Relaxed point defects in ZnSbInO5 (Cmc21)

Each is one defect in a periodic cell, named by the atoms that it adds and removes. Nearby atoms may have rearranged, and its site needn't be the most stable one. Unless it was free, the lattice is the bulk crystal's, which may come from another functional.

One interstitial Sb atom (In10O50Sb11Zn10, charge +4, atomic moments summing to 0.8 μB), loosely relaxed in r2SCAN:
81
Lattice="0 0 -10.2991 0 10.3911 0 9.824 5.1956 0" pbc="T T T"
O 9.819 8.592 -9.849
O 7.849 13.765 -9.832
Sb 1.945 3.608 -9.656
Sb 5.899 3.612 -9.662
Sb 7.875 8.94 -9.682
Sb 9.794 14.134 -9.678
Sb 3.925 8.857 -9.52
O 3.924 3.14 -9.435
O 1.932 8.434 -9.354
O 5.915 8.416 -9.359
O 9.742 5.577 -9.113
O 7.897 10.774 -9.116
O 2.326 5.442 -8.894
O 5.524 5.442 -8.889
O 3.934 10.658 -8.868
O 1.738 2.777 -7.861
O 6.09 13.161 -7.864
Zn 9.816 6.999 -7.828
O 8.076 8.122 -7.835
Zn 7.856 12.203 -7.832
O 9.597 13.315 -7.83
Zn 1.545 7.3 -7.676
Zn 6.324 7.27 -7.684
O 3.92 7.779 -7.748
Zn 3.961 12.288 -7.742
Sb 3.924 5.619 -7.582
O 3.926 3.821 -6.589
O 2.084 5.896 -6.389
O 5.769 5.893 -6.382
O 9.639 5.979 -6.219
O 7.989 11.181 -6.221
O 3.946 11.196 -6.141
In 1.887 3.77 -5.901
In 5.958 3.774 -5.887
In 3.929 9.064 -5.919
In 7.883 9.162 -5.855
In 9.784 14.352 -5.849
O 1.896 8.358 -5.745
O 5.957 8.351 -5.737
O 9.775 8.484 -5.39
O 7.888 13.678 -5.386
O 3.924 7.141 -4.682
O 2.063 2.043 -4.51
Sb 1.991 6.712 -4.478
Sb 5.857 6.715 -4.469
O 5.779 12.452 -4.459
Sb 9.804 6.747 -4.425
Sb 7.867 11.942 -4.419
O 0.039 7.129 -4.285
O 7.811 7.126 -4.253
Sb 3.918 11.721 -4.264
O 2.088 4.844 -4.012
O 5.758 4.849 -3.999
O 3.919 9.878 -3.892
O 0.19 10.111 -3.896
O 7.672 10.109 -3.893
O 0.054 2.454 -2.657
O 2.112 7.561 -2.689
O 5.723 7.567 -2.685
Zn 7.876 8.576 -2.682
O 7.821 12.85 -2.654
Zn 9.816 13.773 -2.682
O 3.894 2.343 -2.596
Zn 1.975 3.417 -2.629
Zn 5.868 3.41 -2.619
Zn 3.917 8.508 -2.529
O 0.179 9.704 -1.156
O 7.665 9.705 -1.161
O 2.084 4.554 -1.061
O 5.779 4.566 -1.063
O 3.927 9.666 -0.998
In 9.798 6.551 -0.777
In 7.871 11.748 -0.779
In 1.986 6.577 -0.744
In 5.86 6.588 -0.749
In 3.92 11.675 -0.612
O 1.969 1.968 -0.452
O 5.869 12.379 -0.493
O 0.046 7.165 -0.364
O 7.804 7.171 -0.375
O 3.921 7.178 -0.296

One interstitial In atom (In11O50Sb10Zn10, charge +3), loosely relaxed in r2SCAN:
81
Lattice="0 0 -10.2991 0 10.3911 0 9.824 5.1956 0" pbc="T T T"
O 1.952 8.663 -10.106
O 3.917 3.309 -9.697
Sb 1.953 3.759 -9.716
Sb 3.951 8.927 -9.736
Sb 9.771 14.117 -9.725
Sb 5.917 3.71 -9.6
O 9.816 8.488 -9.629
Sb 7.815 8.896 -9.598
O 5.825 8.503 -9.208
O 7.899 13.727 -9.169
O 0.336 0.404 -9.075
O 1.974 5.608 -9.12
O 5.793 5.553 -9.086
O 7.9 10.742 -9.09
O 3.566 10.798 -9.077
O 1.977 2.825 -7.916
O 0.521 8.393 -7.866
O 3.392 8.39 -7.873
Zn 6.16 6.936 -7.769
Zn 1.958 6.96 -7.783
Zn 9.79 7.197 -7.762
O 7.943 7.954 -7.817
Zn 7.544 12.128 -7.78
Zn 3.931 12.392 -7.757
O 5.763 13.153 -7.823
In 1.954 10.234 -7.731
O 0.4 0.56 -6.345
O 5.65 5.786 -6.317
O 3.502 10.95 -6.339
O 8.082 10.989 -6.328
O 1.951 5.916 -6.217
In 5.84 3.768 -5.883
In 1.961 3.899 -5.895
In 7.893 8.969 -5.891
In 3.972 8.915 -5.761
In 9.76 14.108 -5.767
O 0.077 3.056 -5.702
O 3.839 3.056 -5.686
O 5.905 8.265 -5.743
O 7.823 13.467 -5.732
O 1.955 8.4 -5.431
O 5.84 12.09 -4.858
O 7.898 6.913 -4.843
Sb 0.025 1.435 -4.502
Sb 5.925 6.597 -4.543
Sb 3.892 11.826 -4.491
Sb 7.809 11.792 -4.549
Sb 1.953 6.685 -4.401
O 3.963 7.114 -4.289
O 9.769 12.309 -4.304
O 1.958 1.873 -4.136
O 5.926 4.756 -3.972
O 7.817 9.95 -3.978
O 1.959 4.819 -3.914
O 4.019 10 -3.922
O 9.709 15.201 -3.927
O 4.155 2.371 -2.752
O 6.103 7.471 -2.764
O 9.608 7.57 -2.754
O 7.639 12.662 -2.767
Zn 5.924 3.356 -2.652
O 1.94 7.645 -2.655
Zn 7.826 8.537 -2.669
Zn 1.926 3.331 -2.62
Zn 3.962 8.525 -2.595
Zn 9.794 13.732 -2.604
O 1.905 4.611 -1.175
O 6.099 4.45 -1.1
O 7.682 9.628 -1.108
O 4.297 9.816 -1.129
O 9.438 14.996 -1.128
In 5.928 6.472 -0.802
In 1.949 6.629 -0.762
In 9.784 6.629 -0.788
In 7.802 11.652 -0.819
In 3.951 11.84 -0.791
O 1.949 2.112 -0.688
O 4.012 7.277 -0.587
O 9.709 12.456 -0.538
O 7.807 7.154 -0.25
O 5.939 12.36 -0.255

One interstitial In atom (In11O50Sb10Zn10, charge +1), loosely relaxed in r2SCAN:
81
Lattice="0 0 -10.2991 0 10.3911 0 9.824 5.1956 0" pbc="T T T"
O 5.894 8.592 -9.961
O 7.857 13.771 -9.925
Sb 5.908 3.753 -9.75
Sb 3.956 8.893 -9.687
Sb 7.86 8.955 -9.672
O 3.968 3.254 -9.578
Sb 9.784 14.045 -9.618
Sb 1.954 3.684 -9.51
O 9.791 8.513 -9.189
O 2.054 5.58 -9.109
O 5.959 5.59 -9.14
O 1.958 8.814 -9.065
O 7.699 10.801 -9.126
O 9.781 5.55 -8.981
O 3.93 10.773 -8.991
In 1.949 10.912 -8.019
O 4.126 7.983 -7.899
O 7.558 8.051 -7.865
O 9.573 13.156 -7.851
O 6.069 13.276 -7.912
O 2.171 2.684 -7.767
Zn 2.112 7.024 -7.776
Zn 5.837 6.961 -7.796
Zn 7.835 12.153 -7.754
Zn 9.263 7.084 -7.703
Zn 4.348 12.366 -7.691
O 0.268 0.566 -6.418
O 3.695 11.004 -6.36
O 2.228 5.754 -6.321
O 5.884 5.886 -6.231
O 7.49 11.045 -6.228
In 1.987 3.749 -5.901
In 3.969 8.969 -5.877
In 9.796 14.086 -5.905
In 5.945 3.884 -5.848
O 2.004 8.257 -5.8
O 9.757 8.256 -5.837
In 7.799 9.036 -5.849
O 4.055 3.065 -5.664
O 5.881 8.368 -5.455
O 7.815 13.542 -5.501
O 0.001 6.931 -4.807
O 1.956 1.948 -4.55
Sb 1.962 6.604 -4.56
Sb 0.019 1.418 -4.547
O 7.886 7.027 -4.459
Sb 3.918 11.831 -4.453
Sb 5.891 6.662 -4.409
Sb 7.862 11.829 -4.448
O 3.909 7.105 -4.267
O 5.891 12.225 -4.114
O 1.902 4.771 -3.964
O 0.048 9.951 -4.005
O 5.888 4.807 -3.888
O 3.874 9.977 -3.945
O 8.006 9.978 -3.917
O 1.783 7.493 -2.764
O 0.055 2.303 -2.724
O 3.733 2.364 -2.674
Zn 1.897 3.302 -2.717
O 5.975 7.623 -2.653
O 8.104 12.747 -2.696
Zn 5.832 3.285 -2.618
Zn 3.867 8.517 -2.613
Zn 7.918 8.509 -2.628
Zn 0.037 8.573 -2.614
O 5.728 4.593 -1.201
O 1.823 4.31 -1.075
O 0.241 9.706 -1.067
O 8.173 9.735 -1.139
O 3.684 9.775 -1.117
In 1.941 6.359 -0.892
In 0.02 1.338 -0.775
In 5.901 6.612 -0.77
In 7.906 11.769 -0.786
In 3.891 11.808 -0.748
O 5.888 12.45 -0.649
O 3.809 7.25 -0.549
O 7.937 7.226 -0.433
O 0.112 7.172 -0.34
O 1.912 1.839 -0.051

One interstitial In atom (In11O50Sb10Zn10, charge +2, atomic moments summing to 0.8 μB), loosely relaxed in r2SCAN:
81
Lattice="0 0 -10.2991 0 10.3911 0 9.824 5.1956 0" pbc="T T T"
O 5.893 8.593 -9.958
O 7.858 13.776 -9.925
Sb 5.906 3.755 -9.75
Sb 3.956 8.892 -9.684
Sb 7.863 8.957 -9.672
O 3.965 3.249 -9.575
Sb 9.786 14.046 -9.616
Sb 1.955 3.677 -9.513
O 9.795 8.506 -9.196
O 2.054 5.565 -9.103
O 5.961 5.589 -9.14
O 1.96 8.821 -9.054
O 7.703 10.8 -9.125
O 9.8 5.551 -8.975
O 3.918 10.77 -8.987
In 1.95 10.916 -8.025
O 4.126 7.987 -7.903
O 7.567 8.055 -7.866
O 9.573 13.165 -7.851
O 6.065 13.28 -7.915
O 2.168 2.683 -7.769
Zn 2.121 7.013 -7.771
Zn 5.841 6.96 -7.799
Zn 7.835 12.155 -7.755
Zn 9.267 7.082 -7.702
Zn 4.35 12.362 -7.69
O 0.285 0.564 -6.42
O 3.667 10.995 -6.371
O 2.234 5.751 -6.314
O 5.874 5.887 -6.232
O 7.493 11.045 -6.229
In 1.987 3.75 -5.897
In 3.97 8.963 -5.873
In 9.795 14.084 -5.901
In 5.944 3.885 -5.846
O 9.76 8.246 -5.831
O 2.005 8.253 -5.804
In 7.803 9.037 -5.848
O 4.052 3.052 -5.669
O 5.884 8.368 -5.456
O 7.814 13.542 -5.502
O 0.004 6.937 -4.798
Sb 0.02 1.419 -4.552
O 1.954 1.945 -4.551
Sb 1.963 6.606 -4.556
O 7.892 7.02 -4.478
Sb 3.912 11.83 -4.461
Sb 5.893 6.662 -4.414
Sb 7.859 11.832 -4.449
O 3.909 7.115 -4.268
O 5.881 12.227 -4.128
O 1.904 4.773 -3.96
O 0.043 9.958 -4.007
O 3.877 9.983 -3.952
O 5.874 4.812 -3.889
O 8.009 9.982 -3.918
O 1.788 7.493 -2.761
O 0.052 2.299 -2.733
O 3.729 2.356 -2.683
Zn 1.895 3.304 -2.717
O 5.984 7.62 -2.659
O 8.096 12.751 -2.698
Zn 5.816 3.291 -2.62
Zn 3.875 8.522 -2.614
Zn 7.92 8.518 -2.629
Zn 0.035 8.574 -2.613
O 5.714 4.595 -1.199
O 1.824 4.306 -1.073
O 0.234 9.709 -1.064
O 8.176 9.736 -1.137
O 3.696 9.774 -1.113
In 1.942 6.353 -0.89
In 0.017 1.341 -0.777
In 5.9 6.612 -0.769
In 7.908 11.772 -0.784
In 3.892 11.809 -0.748
O 5.887 12.453 -0.64
O 3.803 7.252 -0.535
O 7.937 7.227 -0.424
O 0.119 7.174 -0.333
O 1.912 1.837 -0.053

O in place of one Zn atom (In10O51Sb10Zn9, charge -2), loosely relaxed in r2SCAN:
80
Lattice="0 0 -10.2991 0 10.3911 0 9.824 5.1956 0" pbc="T T T"
O 3.933 3.479 -10.026
O 5.858 8.622 -9.907
Sb 5.887 3.737 -9.667
O 1.982 8.469 -9.661
Sb 3.93 8.97 -9.728
Sb 1.959 3.761 -9.637
Sb 7.856 8.937 -9.572
Sb 9.808 13.99 -9.639
O 0.002 3.354 -9.477
O 7.85 13.584 -9.485
O 2.016 5.642 -9.176
O 5.685 5.594 -9.132
O 3.925 10.799 -9.101
O 7.846 10.807 -9.102
O 9.732 5.369 -8.756
O 2.354 3.061 -7.864
O 0.13 7.852 -7.897
O 3.986 8.061 -7.926
O 5.693 13.256 -7.885
Zn 5.897 6.991 -7.797
Zn 2.05 7.062 -7.83
O 7.482 8.178 -7.824
Zn 3.898 12.211 -7.768
Zn 7.946 12.269 -7.764
O 8.657 5.168 -7.732
O 5.614 5.839 -6.281
O 2.078 5.898 -6.295
O 8.019 10.961 -6.332
O 3.93 11.102 -6.219
In 9.799 14.492 -6.154
O 0.879 0.784 -6.049
In 5.866 3.797 -5.913
In 1.968 3.861 -5.935
In 7.92 8.924 -5.899
In 3.928 9.066 -5.892
O 7.888 13.496 -5.834
O 1.952 8.403 -5.638
O 5.868 8.375 -5.542
O 3.868 3.201 -5.416
O 0.093 3.273 -5.315
O 7.906 6.963 -4.787
O 5.95 12.263 -4.659
Sb 7.898 11.85 -4.59
Sb 1.942 6.74 -4.518
Sb 5.919 6.664 -4.519
Sb 0.098 1.451 -4.449
Sb 3.959 11.885 -4.398
O 9.815 12.282 -4.445
O 3.932 7.139 -4.254
O 5.992 4.815 -3.96
O 9.553 15.18 -3.992
O 2.029 1.88 -3.863
O 1.981 4.916 -3.919
O 3.982 10.018 -3.909
O 7.79 10.026 -3.947
O 7.84 12.748 -2.758
O 4.288 2.36 -2.656
Zn 1.669 3.44 -2.691
O 6.119 7.528 -2.727
O 1.863 7.663 -2.72
Zn 7.876 8.576 -2.674
Zn 9.77 13.793 -2.664
Zn 6.021 3.375 -2.645
O 9.615 7.507 -2.63
Zn 3.843 8.53 -2.633
O 1.734 4.522 -1.159
O 3.764 9.82 -1.183
O 6.252 4.558 -1.124
O 7.995 9.674 -1.11
O 0.002 9.8 -1.03
In 1.958 6.561 -0.835
In 5.92 6.591 -0.772
In 7.825 11.707 -0.79
In 3.915 11.849 -0.768
O 3.927 7.291 -0.696
In 9.776 6.626 -0.562
O 9.789 12.427 -0.581
O 5.917 12.402 -0.404
O 1.915 2.006 -0.345
O 7.85 7.163 -0.2

O in place of one Zn atom (In10O51Sb10Zn9, charge -1, atomic moments summing to 0.9 μB), loosely relaxed in r2SCAN:
80
Lattice="0 0 -10.2991 0 10.3911 0 9.824 5.1956 0" pbc="T T T"
O 3.939 3.46 -10.013
O 5.865 8.61 -9.897
Sb 1.956 3.751 -9.663
O 1.974 8.471 -9.652
Sb 3.937 8.962 -9.733
Sb 5.881 3.75 -9.646
Sb 7.864 8.939 -9.581
Sb 9.817 13.973 -9.61
O 0.003 3.359 -9.517
O 7.859 13.679 -9.341
O 2.005 5.634 -9.187
O 5.741 5.601 -9.094
O 3.956 10.793 -9.105
O 7.85 10.816 -9.121
O 9.725 5.459 -8.821
O 2.342 3.047 -7.886
O 3.982 8.063 -7.926
O 5.673 13.246 -7.876
Zn 5.865 7.031 -7.769
Zn 2.085 7.051 -7.844
O 0.149 7.911 -7.843
O 7.472 8.191 -7.83
Zn 3.89 12.21 -7.777
Zn 7.887 12.256 -7.771
O 8.889 5.505 -7.724
O 5.629 5.838 -6.269
O 2.105 5.915 -6.295
O 7.987 10.968 -6.342
O 3.816 11.103 -6.221
O 0.658 0.641 -6.142
In 1.971 3.877 -5.974
In 5.84 3.797 -5.906
In 7.923 8.924 -5.914
In 0.023 9.075 -5.939
In 3.967 9.079 -5.89
O 7.867 13.514 -5.833
O 2.034 8.394 -5.562
O 5.87 8.354 -5.535
O 0.101 3.193 -5.446
O 3.856 3.201 -5.42
O 7.897 6.954 -4.801
O 5.934 12.245 -4.687
Sb 7.882 11.849 -4.597
Sb 0.054 1.434 -4.487
Sb 5.917 6.644 -4.497
Sb 1.971 6.715 -4.497
O -0.001 7.132 -4.54
Sb 3.95 11.884 -4.405
O 3.946 7.09 -4.171
O 1.996 1.856 -3.96
O 6.001 4.793 -3.952
O 7.849 10.024 -3.963
O 1.913 4.888 -3.946
O 4.037 10.02 -3.907
O 9.607 15.184 -3.9
O 7.837 12.747 -2.774
O 4.259 2.358 -2.66
Zn 1.682 3.409 -2.729
O 6.144 7.512 -2.716
O 9.608 7.541 -2.689
O 1.829 7.638 -2.704
Zn 7.842 8.585 -2.681
Zn 5.99 3.382 -2.614
Zn 3.844 8.53 -2.634
Zn 9.762 13.784 -2.583
O 1.767 4.51 -1.19
O 3.767 9.815 -1.185
O 6.236 4.564 -1.105
O 7.981 9.671 -1.122
O 9.801 15.012 -0.965
In 1.955 6.548 -0.834
In 5.922 6.596 -0.751
In 7.825 11.688 -0.812
In 3.935 11.846 -0.764
In 9.783 6.677 -0.661
O 3.922 7.282 -0.673
O 9.765 12.439 -0.563
O 1.924 2.001 -0.38
O 5.951 12.431 -0.408
O 7.861 7.169 -0.217

O in place of one Sb atom (In10O51Sb9Zn10, charge +1, atomic moments summing to 1.7 μB), loosely relaxed in r2SCAN:
80
Lattice="0 0 -10.2991 0 10.3911 0 9.824 5.1956 0" pbc="T T T"
O 3.957 3.289 -9.708
Sb 5.904 3.704 -9.651
O 5.86 8.483 -9.684
Sb 3.911 8.904 -9.658
Sb 1.983 3.654 -9.638
O 1.949 8.429 -9.552
Sb 7.835 8.842 -9.633
Sb 9.82 14.064 -9.624
O 9.821 8.417 -9.51
O 7.868 13.618 -9.525
O 1.955 5.511 -9.115
O 5.834 5.536 -9.06
O 3.964 10.736 -9.07
O 7.855 10.705 -9.128
O 9.81 5.496 -8.941
O 2.119 2.775 -7.881
O 0.009 7.838 -7.905
O 3.937 8.013 -7.85
O 7.712 7.963 -7.874
Zn 2.078 6.977 -7.845
Zn 5.866 7.075 -7.815
Zn 7.75 12.174 -7.846
Zn 3.952 12.254 -7.82
O 5.864 13.201 -7.846
Zn 9.812 7.156 -7.728
O 2.076 5.879 -6.265
O 5.995 5.949 -6.256
O 9.822 8.437 -6.254
O 3.844 11.147 -6.25
O 7.77 11.07 -6.272
O 0.255 0.488 -6.223
In 0.004 8.774 -6.03
In 1.906 3.795 -5.869
In 5.876 3.92 -5.908
In 7.912 8.987 -5.854
In 3.935 9.118 -5.905
O 3.937 3.263 -5.572
O 5.868 8.454 -5.598
O 7.833 13.608 -5.59
O 1.996 8.411 -5.545
O 0.13 0.863 -4.868
Sb 2.003 6.694 -4.485
Sb 5.929 6.77 -4.465
O -0.001 7.162 -4.453
Sb 7.828 11.9 -4.495
Sb 3.912 11.96 -4.458
O 5.885 12.373 -4.357
O 3.951 7.157 -4.326
O 7.817 7.326 -4.262
O 2.017 2.106 -4.211
O 9.747 15.392 -4.135
O 1.856 4.863 -3.92
O 5.913 4.914 -3.917
O 3.933 10.108 -3.908
O 7.933 10.074 -3.911
Zn 1.964 3.338 -2.684
Zn 5.883 3.401 -2.68
O 1.932 7.578 -2.682
Zn 7.829 8.522 -2.698
Zn 3.948 8.579 -2.676
O 7.893 12.785 -2.691
O 3.978 2.474 -2.633
O 5.874 7.664 -2.627
Zn 0.012 8.284 -2.474
O 9.791 7.9 -2.383
O 7.886 9.653 -1.155
O 1.925 4.468 -1.149
O 6.009 4.523 -1.134
O 3.832 9.721 -1.14
O 9.817 14.904 -1.129
In 1.971 6.504 -0.756
In 7.842 11.698 -0.774
In 5.869 6.55 -0.729
In 3.945 11.751 -0.739
In 9.816 6.523 -0.627
O 3.899 7.199 -0.455
O 9.816 12.406 -0.54
O 1.965 1.966 -0.432
O 7.844 7.151 -0.406
O 5.921 12.389 -0.448

O in place of one Sb atom (In10O51Sb9Zn10, charge -1, atomic moments summing to 1.8 μB), loosely relaxed in r2SCAN:
80
Lattice="0 0 -10.2991 0 10.3911 0 9.824 5.1956 0" pbc="T T T"
O 3.969 3.314 -9.736
Sb 1.982 3.632 -9.651
O 5.846 8.5 -9.696
Sb 5.914 3.718 -9.642
Sb 7.835 8.84 -9.647
Sb 3.902 8.909 -9.642
Sb 9.823 14.079 -9.617
O 1.94 8.443 -9.533
O 9.822 8.425 -9.498
O 7.881 13.643 -9.5
O 1.942 5.503 -9.145
O 4.012 10.738 -9.054
O 7.881 10.708 -9.129
O 5.797 5.543 -9.045
O 9.82 5.506 -8.935
O 2.153 2.783 -7.887
Zn 2.06 6.961 -7.855
O 0.014 7.857 -7.887
O 7.68 7.981 -7.881
Zn 5.868 7.076 -7.802
O 3.93 8.011 -7.839
Zn 7.756 12.174 -7.847
Zn 3.954 12.256 -7.805
O 5.867 13.206 -7.846
Zn 9.804 7.174 -7.723
O 0 3.328 -6.314
O 2.031 5.871 -6.281
O 7.795 11.071 -6.279
O 0.134 0.525 -6.207
O 6.02 5.961 -6.235
O 3.845 11.145 -6.236
In 0.006 8.813 -6.021
In 5.891 3.931 -5.89
In 3.936 9.118 -5.879
In 1.911 3.771 -5.846
In 7.919 8.982 -5.843
O 3.962 3.282 -5.597
O 1.981 8.419 -5.567
O 5.873 8.477 -5.591
O 7.847 13.609 -5.61
O 0.027 0.859 -4.817
Sb 2 6.7 -4.51
O 3.935 7.149 -4.46
Sb 7.833 11.905 -4.511
O 5.902 12.358 -4.452
Sb 5.93 6.789 -4.432
O 0.002 7.205 -4.413
Sb 3.911 11.983 -4.439
O 2.051 2.138 -4.288
O 7.798 7.348 -4.28
O 9.731 15.317 -4.12
O 1.843 4.894 -3.904
O 5.9 4.916 -3.904
O 3.942 10.112 -3.899
O 7.989 10.101 -3.903
Zn 1.763 3.301 -2.737
Zn 5.89 3.398 -2.666
O 1.972 7.581 -2.69
Zn 8.088 8.517 -2.735
Zn 3.945 8.59 -2.665
O 7.863 12.787 -2.693
O 4.089 2.42 -2.614
O 5.737 7.605 -2.611
Zn 0.007 8.301 -2.489
O 0.007 2.55 -2.369
O 1.937 4.426 -1.178
O 7.843 9.632 -1.166
O 6.065 4.53 -1.115
O 3.78 9.723 -1.117
O 9.822 14.896 -1.123
In 1.97 6.474 -0.785
In 7.848 11.669 -0.783
In 9.815 6.538 -0.669
In 5.86 6.563 -0.739
In 3.964 11.759 -0.746
O 9.819 12.4 -0.544
O 1.983 1.915 -0.359
O 3.878 7.182 -0.403
O 5.946 12.383 -0.399
O 7.831 7.117 -0.345

O in place of one Sb atom (In10O51Sb9Zn10, charge -3), loosely relaxed in r2SCAN:
80
Lattice="0 0 -10.2991 0 10.3911 0 9.824 5.1956 0" pbc="T T T"
O 4.012 3.434 -9.944
O 1.945 8.635 -9.947
Sb 2.01 3.723 -9.681
Sb 3.889 8.958 -9.724
Sb 5.959 3.755 -9.637
O 5.814 8.491 -9.594
Sb -0.001 8.915 -9.571
Sb 7.84 8.854 -9.564
O 0.018 3.281 -9.445
O 2.036 5.595 -9.15
O 5.688 5.578 -9.063
O 7.882 10.734 -9.113
O 3.992 10.784 -9.089
O 7.891 13.804 -9.116
O 0.12 0.35 -8.87
O 2.25 2.888 -7.913
O 0.371 7.929 -7.902
O 3.783 8.1 -7.907
O 5.699 13.212 -7.883
Zn 2.116 6.907 -7.755
Zn 5.799 7.107 -7.794
O 7.642 7.963 -7.814
Zn 7.549 12.138 -7.801
Zn 3.923 12.25 -7.795
Zn 0.121 1.898 -7.593
O 0.058 3.403 -6.379
O 5.698 5.914 -6.274
O 7.536 10.865 -6.335
O 2.343 5.855 -6.183
O 3.803 11.2 -6.213
O 0.356 0.478 -6.081
In 0.001 8.821 -6.054
O 7.811 13.4 -5.979
In 5.914 3.894 -5.912
In 3.856 9.191 -5.895
In 1.949 3.778 -5.768
In 7.918 8.85 -5.837
O 5.715 8.413 -5.605
O 3.993 3.306 -5.528
O 2.005 8.41 -5.443
O 9.791 12.13 -4.897
O 0.34 0.569 -4.599
Sb 7.848 11.784 -4.639
Sb 1.948 6.692 -4.451
Sb 5.88 6.735 -4.476
O 7.748 7.205 -4.531
O 5.955 12.351 -4.519
Sb 3.944 12.026 -4.39
O 2.115 2.195 -4.199
O 9.289 15.038 -4.199
O 3.894 7.076 -4.019
O 1.699 4.892 -3.874
O 5.998 4.866 -3.94
O 7.986 10.019 -3.904
O 3.991 10.136 -3.904
Zn 8.004 8.365 -2.753
O 7.972 12.73 -2.817
Zn 1.482 3.333 -2.693
Zn 6.055 3.399 -2.664
O 1.562 7.573 -2.707
Zn 4.214 8.635 -2.671
O 4.32 2.401 -2.594
O 5.991 7.593 -2.617
Zn 9.721 13.894 -2.647
O 9.692 7.615 -2.323
O 1.841 4.534 -1.165
O 4.031 9.819 -1.177
O 6.279 4.555 -1.104
O 7.775 9.565 -1.12
O 9.58 14.951 -1.033
In 7.904 11.588 -0.876
In 1.892 6.596 -0.807
In 5.886 6.577 -0.719
In 4.023 11.861 -0.74
In 9.815 6.592 -0.58
O 3.893 7.266 -0.597
O 2.012 1.981 -0.361
O 6.082 12.422 -0.357
O 9.721 12.415 -0.36
O 7.817 7.088 -0.138

O in place of one Sb atom (In10O51Sb9Zn10, charge -2, atomic moments summing to 0.9 μB), loosely relaxed in r2SCAN:
80
Lattice="0 0 -10.2991 0 10.3911 0 9.824 5.1956 0" pbc="T T T"
O 1.941 8.636 -9.958
O 4.011 3.431 -9.938
Sb 2.023 3.729 -9.7
Sb 3.888 8.967 -9.727
Sb 5.956 3.757 -9.632
O 5.812 8.49 -9.577
Sb 0.003 8.935 -9.565
Sb 7.823 8.852 -9.587
O 0.018 3.284 -9.463
O 2.021 5.594 -9.155
O 5.702 5.578 -9.064
O 7.89 10.725 -9.116
O 3.977 10.792 -9.096
O 7.898 13.779 -9.118
O 0.113 0.354 -8.82
O 2.23 2.887 -7.93
O 0.386 7.922 -7.923
O 3.774 8.105 -7.914
O 5.703 13.209 -7.872
Zn 2.145 6.907 -7.768
Zn 5.812 7.112 -7.808
O 7.669 7.964 -7.828
Zn 7.512 12.134 -7.825
Zn 3.908 12.251 -7.804
Zn 0.112 2.003 -7.719
O 7.625 10.907 -6.351
O 0.06 3.311 -6.331
O 5.686 5.921 -6.285
O 2.298 5.854 -6.192
O 3.775 11.203 -6.22
In 0.014 8.756 -6.076
O 0.358 0.482 -5.914
In 5.893 3.899 -5.918
In 7.917 8.873 -5.855
In 3.865 9.194 -5.907
O 7.824 13.462 -5.91
In 1.943 3.77 -5.765
O 5.73 8.419 -5.63
O 3.973 3.31 -5.512
O 2.004 8.418 -5.449
O 9.793 12.175 -4.82
O 0.152 0.604 -4.552
O 7.762 7.203 -4.559
Sb 7.841 11.793 -4.625
O 5.95 12.34 -4.558
Sb 5.891 6.74 -4.493
Sb 1.962 6.684 -4.448
Sb 3.944 12.016 -4.395
O 2.098 2.139 -4.184
O 3.904 7.089 -4.053
O 9.453 15.012 -4.097
O 6.044 4.876 -3.954
O 1.707 4.883 -3.884
O 7.966 10.02 -3.922
O 3.983 10.127 -3.915
Zn 7.987 8.378 -2.761
O 7.951 12.735 -2.807
Zn 1.484 3.324 -2.7
Zn 6.042 3.422 -2.669
O 1.614 7.562 -2.698
Zn 4.216 8.636 -2.674
O 4.34 2.391 -2.605
O 5.987 7.591 -2.637
Zn 9.721 13.691 -2.452
O 9.677 7.616 -2.363
O 1.85 4.534 -1.18
O 4.045 9.82 -1.179
O 6.276 4.55 -1.102
O 7.768 9.572 -1.131
O 9.573 14.978 -1.016
In 7.882 11.586 -0.851
In 1.914 6.587 -0.793
In 5.884 6.571 -0.731
In 4.023 11.858 -0.748
In 9.809 6.61 -0.608
O 3.902 7.271 -0.591
O 2.004 1.987 -0.388
O 9.717 12.46 -0.442
O 6.073 12.423 -0.337
O 7.814 7.092 -0.166

O in place of one In atom (In9O51Sb10Zn10, charge +1, atomic moments summing to 1.8 μB), loosely relaxed in r2SCAN:
80
Lattice="0 0 -10.2991 0 10.3911 0 9.824 5.1956 0" pbc="T T T"
O 3.829 3.307 -9.963
O 5.894 8.617 -9.896
Sb 5.843 3.762 -9.76
Sb 3.922 8.951 -9.659
O 7.838 13.704 -9.708
Sb 7.894 8.947 -9.631
Sb 1.9 3.775 -9.52
Sb 9.801 14.19 -9.397
O 1.945 8.639 -9.172
O 0.002 3.399 -9.095
O 5.812 5.593 -9.137
O 1.952 5.668 -9.14
O 4.08 10.811 -9.138
O 7.833 10.828 -9.083
O 9.329 5.554 -8.95
O 5.8 13.266 -7.958
O 7.611 8.02 -7.884
O 4.097 8.058 -7.882
O 2.306 2.871 -7.838
Zn 5.852 7.021 -7.803
Zn 2.067 7.083 -7.755
Zn 9.602 7.053 -7.753
Zn 4.017 12.181 -7.774
O 9.635 13.094 -7.781
Zn 7.716 12.209 -7.694
O 9.798 5.69 -6.344
O 2.182 5.786 -6.317
O 5.681 5.902 -6.262
O 7.547 10.968 -6.215
O 4.202 11.08 -6.225
O 9.801 8.233 -5.956
In 1.993 3.75 -5.887
In 5.85 3.898 -5.928
In 3.934 9.061 -5.896
In 7.817 8.947 -5.847
In 9.76 14.082 -5.83
O 1.999 8.281 -5.717
O 7.718 13.448 -5.62
O 5.834 8.378 -5.479
O 3.999 3.169 -5.437
O 1.952 1.786 -4.766
O 7.853 7.005 -4.656
O 9.796 12.154 -4.742
Sb 9.817 6.611 -4.611
Sb 1.965 6.612 -4.544
Sb 5.889 6.677 -4.45
Sb 3.908 11.848 -4.422
Sb 7.821 11.787 -4.442
O 3.904 7.071 -4.18
O 1.868 4.786 -3.951
O 5.876 12.208 -3.98
O 5.994 4.826 -3.944
O 7.963 9.94 -3.87
O 3.788 9.989 -3.922
O 9.803 15.166 -3.906
O 0.015 2.515 -3.022
O 3.529 2.289 -2.652
Zn 1.791 3.324 -2.682
Zn 6.119 3.366 -2.659
O 1.763 7.482 -2.745
O 6.029 7.622 -2.687
O 8.089 12.781 -2.7
Zn 3.992 8.517 -2.643
Zn 0.085 8.592 -2.57
Zn 8.091 8.499 -2.476
O 5.946 4.625 -1.211
O 3.697 9.725 -1.154
O 1.639 4.377 -1.059
O 8.193 9.847 -1.072
O 0.679 10.199 -0.957
O 0.731 1.145 -0.916
In 1.928 6.48 -0.838
In 5.95 6.662 -0.75
In 3.954 11.755 -0.804
In 7.944 11.878 -0.702
O 5.921 12.488 -0.657
O 7.977 7.383 -0.584
O 0.116 7.67 -0.597
O 3.844 7.256 -0.508
O 1.776 1.587 -0.083
